Relaxed structures: Fm-3m Ni(100) on Pm-3n W(100)

4 cells of Ni(100) on 1 of W(100), with [01-1] along [010]; the film is strained by +2.7% and +2.7% in the plane and −2.9% along its normal. The learned potential PET-MAD placed the film on the substrate, for up to three pairs of terminations. DFT then relaxed up to 6 Å on each side of the interface, with the rest of the substrate held and the rest of the film rigid, and the same atoms of each slab alone.

The strained slab of Fm-3m Ni(100) alone (Ni28), relaxed in r2SCAN+rVV10:
28
Lattice="5.037 0 0 0 5.037 0 0 0 24" pbc="T T F"
Ni 1.261 0.001 7.011
Ni 3.78 0.001 7.011
Ni 1.261 2.52 7.011
Ni 3.78 2.52 7.011
Ni 0.002 1.26 8.618
Ni 2.521 1.26 8.618
Ni 0.002 3.779 8.618
Ni 2.521 3.779 8.618
Ni 1.261 0.001 10.321
Ni 3.78 0.001 10.321
Ni 1.261 2.52 10.321
Ni 3.78 2.52 10.321
Ni 0.002 1.26 12
Ni 2.521 1.26 12
Ni 0.002 3.779 12
Ni 2.521 3.779 12
Ni 1.261 0.001 13.684
Ni 3.78 0.001 13.684
Ni 1.261 2.52 13.684
Ni 3.78 2.52 13.684
Ni 0.002 1.26 15.367
Ni 2.521 1.26 15.367
Ni 0.002 3.779 15.367
Ni 2.521 3.779 15.367
Ni 1.261 0.001 17.05
Ni 3.78 0.001 17.05
Ni 1.261 2.52 17.05
Ni 3.78 2.52 17.05

The interface (Ni28W20), relaxed in r2SCAN+rVV10:
48
Lattice="5.037 0 0 0 5.037 0 0 0 35.84" pbc="T T F"
W 2.52 2.518 6.63
W 3.787 0.003 6.751
W 1.271 5.031 6.754
W 0 2.517 7.614
W 0.002 0 9.088
W 2.518 1.267 9.082
W 2.521 3.767 9.082
W 0.001 2.519 10.255
W 1.259 0 11.558
W 3.778 0 11.558
W 2.519 2.519 11.558
W 0.001 2.519 12.764
W 0.002 0 14.076
W 2.521 1.271 14.132
W 2.521 3.767 14.132
W 0.003 2.519 15.241
W 1.248 0.001 16.604
W 3.796 0.001 16.605
W 2.524 2.519 16.807
W 0.006 2.52 17.674
Ni 1.371 1.164 19.06
Ni 3.684 1.164 19.061
Ni 1.371 3.876 19.06
Ni 3.684 3.876 19.061
Ni 0.009 2.52 20.693
Ni 0.009 0.002 20.761
Ni 2.527 2.52 20.769
Ni 2.527 0.002 20.873
Ni 1.254 1.276 22.443
Ni 3.802 1.276 22.443
Ni 1.254 3.764 22.443
Ni 3.802 3.764 22.443
Ni 0.009 0.002 24.121
Ni 2.528 0.002 24.121
Ni 0.009 2.52 24.121
Ni 2.528 2.52 24.121
Ni 1.268 1.261 25.804
Ni 3.787 1.261 25.804
Ni 1.268 3.779 25.804
Ni 3.787 3.779 25.804
Ni 0.009 0.002 27.488
Ni 2.528 0.002 27.488
Ni 0.009 2.52 27.488
Ni 2.528 2.52 27.488
Ni 1.268 1.261 29.171
Ni 3.787 1.261 29.171
Ni 1.268 3.779 29.171
Ni 3.787 3.779 29.171
